Relaxed structures: Fm-3m AgBr(100) on Pnma SrSnO3(010)

2 cells of AgBr(100) on 1 of SrSnO3(010), with [010] along [001]; the film is strained by −0.4% and −0.4% in the plane and +0.6% along its normal. The learned potential PET-MAD placed the film on the substrate, for up to three pairs of terminations. DFT then relaxed up to 6 Å on each side of the interface, with the rest of the substrate held and the rest of the film rigid, and the same atoms of each slab alone.

The interface (16 Ag, 16 Br, 30 O, 10 Sn and 10 Sr atoms), relaxed in r2SCAN+rVV10:
82
Lattice="5.7181 0 0 0 5.7189 0 0 0 56" pbc="T T F"
O 0.296 0.087 7.398
O 2.564 2.946 7.399
Sr 0.093 2.667 7.573
Sr 2.773 5.524 7.574
O 4.036 1.17 9.198
O 4.541 4.031 9.194
Sn 2.87 2.846 9.412
Sn 5.71 5.705 9.41
O 1.186 1.665 9.691
O 1.673 4.523 9.689
O 3.232 2.777 11.441
O 5.347 5.635 11.44
Sr 2.837 0.162 11.469
Sr 0.024 3.024 11.468
O 1.242 1.615 13.18
O 1.617 4.475 13.18
Sn 0 0 13.462
Sn 2.859 2.859 13.462
O 4.101 1.244 13.744
O 4.476 4.103 13.744
O 0.38 0.071 15.482
Sr 5.689 2.712 15.482
O 2.479 2.93 15.482
Sr 2.888 5.571 15.482
O 4.101 1.244 17.221
O 4.476 4.103 17.221
Sn 0 0 17.503
Sn 2.859 2.859 17.503
O 1.242 1.615 17.785
O 1.617 4.475 17.785
Sr 2.83 0.148 19.523
O 3.24 2.789 19.523
Sr 0.029 3.007 19.523
O 5.338 5.648 19.523
O 1.247 1.612 21.254
O 1.611 4.472 21.254
Sn 0 0.002 21.536
Sn 2.858 2.862 21.536
O 4.108 1.254 21.824
O 4.468 4.113 21.824
O 0.382 0.073 23.554
Sr 5.675 2.71 23.57
O 2.475 2.933 23.553
Sr 2.9 5.569 23.57
O 4.103 1.265 25.288
O 4.471 4.124 25.288
Sn 0.015 0 25.555
Sn 2.841 2.859 25.555
O 1.119 1.744 25.812
O 1.737 4.604 25.812
Ag 0.103 2.825 27.643
Ag 2.751 5.685 27.645
Br 3.049 2.714 28.285
Br 5.523 5.573 28.285
Br 0.023 2.754 31.032
Br 2.814 5.613 31.03
Ag 2.879 2.758 31.153
Ag 5.675 5.617 31.154
Br 2.841 2.754 33.956
Ag 5.701 2.754 33.956
Ag 2.841 5.614 33.956
Br 5.701 5.614 33.956
Ag 2.841 2.754 36.843
Br 5.701 2.754 36.843
Br 2.841 5.614 36.843
Ag 5.701 5.614 36.843
Br 2.841 2.754 39.731
Ag 5.701 2.754 39.731
Ag 2.841 5.614 39.731
Br 5.701 5.614 39.731
Ag 2.841 2.754 42.618
Br 5.701 2.754 42.618
Br 2.841 5.614 42.618
Ag 5.701 5.614 42.618
Br 2.857 2.763 45.443
Br 5.716 5.623 45.443
Ag 5.713 2.762 45.665
Ag 2.853 5.622 45.665
Ag 2.853 2.762 48.221
Ag 5.712 5.621 48.221
Br 5.711 2.765 48.536
Br 2.852 5.624 48.536

The strained slab of Fm-3m AgBr(100) alone (16 Ag and 16 Br atoms), relaxed in r2SCAN+rVV10:
32
Lattice="5.7181 0 0 0 5.7189 0 0 0 33.6" pbc="T T F"
Br 0.398 0.034 6.581
Br 3.243 2.889 6.633
Ag 0.464 2.928 6.944
Ag 3.354 0.06 6.961
Ag 5.633 5.559 9.429
Ag 2.803 2.707 9.508
Br 5.676 2.705 9.67
Br 2.797 5.572 9.671
Br 2.817 2.716 12.504
Ag 5.676 2.716 12.504
Ag 2.817 5.576 12.504
Br 5.676 5.576 12.504
Ag 2.817 2.716 15.391
Br 5.676 2.716 15.391
Br 2.817 5.576 15.391
Ag 5.676 5.576 15.391
Br 2.817 2.716 18.278
Ag 5.676 2.716 18.278
Ag 2.817 5.576 18.278
Br 5.676 5.576 18.278
Ag 2.817 2.716 21.166
Br 5.676 2.716 21.166
Br 2.817 5.576 21.166
Ag 5.676 5.576 21.166
Br 2.832 2.725 23.99
Br 5.691 5.585 23.99
Ag 5.688 2.724 24.212
Ag 2.829 5.584 24.212
Ag 2.828 2.724 26.768
Ag 5.687 5.584 26.768
Br 5.687 2.727 27.083
Br 2.828 5.586 27.083

The interface (16 Ag, 16 Br, 30 O, 10 Sn and 10 Sr atoms), relaxed in r2SCAN+rVV10:
82
Lattice="5.7181 0 0 0 5.7189 0 0 0 56" pbc="T T F"
O 1.213 1.623 7.248
O 1.645 4.479 7.262
Sn 2.814 2.834 7.501
Sn 0.049 5.696 7.504
O 4.166 1.301 7.703
O 4.414 4.16 7.703
Sr 5.685 2.729 9.425
Sr 2.895 5.586 9.426
O 0.363 0.06 9.499
O 2.499 2.912 9.497
O 4.093 1.233 11.22
O 4.484 4.094 11.216
Sn 5.715 0 11.511
Sn 2.863 2.859 11.511
O 1.242 1.615 11.787
O 1.617 4.475 11.787
Sr 2.83 0.148 13.525
O 3.24 2.789 13.525
Sr 0.029 3.007 13.525
O 5.338 5.648 13.525
O 1.242 1.615 15.263
O 1.617 4.475 15.263
Sn 0 0 15.545
Sn 2.859 2.859 15.545
O 4.101 1.244 15.827
O 4.476 4.103 15.827
O 0.38 0.071 17.565
Sr 5.689 2.712 17.565
O 2.479 2.93 17.565
Sr 2.888 5.571 17.565
O 4.101 1.244 19.303
O 4.476 4.103 19.303
Sn 0 0 19.586
Sn 2.859 2.859 19.586
O 1.242 1.615 19.868
O 1.617 4.475 19.868
Sr 2.834 0.152 21.588
O 3.229 2.785 21.602
Sr 0.024 3.012 21.588
O 5.347 5.644 21.602
O 1.226 1.628 23.355
O 1.631 4.487 23.355
Sn 2.868 2.853 23.631
Sn 5.708 5.713 23.631
O 4.074 1.214 23.851
O 4.502 4.074 23.851
Sr 0.068 2.703 25.484
Sr 2.789 5.563 25.484
O 0.296 0.087 25.652
O 2.56 2.946 25.652
Ag 2.824 2.827 27.994
Ag 0.022 5.685 27.992
Br 5.663 2.856 28.487
Br 2.9 5.716 28.487
Br 2.834 2.847 31.204
Br 0.001 5.706 31.205
Ag 5.693 2.846 31.339
Ag 2.859 5.705 31.339
Ag 2.839 2.841 34.139
Br 5.698 2.841 34.139
Br 2.839 5.7 34.139
Ag 5.698 5.7 34.139
Br 2.839 2.841 37.026
Ag 5.698 2.841 37.026
Ag 2.839 5.7 37.026
Br 5.698 5.7 37.026
Ag 2.839 2.841 39.913
Br 5.698 2.841 39.913
Br 2.839 5.7 39.913
Ag 5.698 5.7 39.913
Br 2.839 2.841 42.801
Ag 5.698 2.841 42.801
Ag 2.839 5.7 42.801
Br 5.698 5.7 42.801
Br 5.713 2.85 45.625
Br 2.854 5.71 45.625
Ag 2.851 2.849 45.847
Ag 5.71 5.709 45.847
Ag 5.709 2.849 48.403
Ag 2.85 5.708 48.403
Br 2.85 2.851 48.718
Br 5.709 5.711 48.718
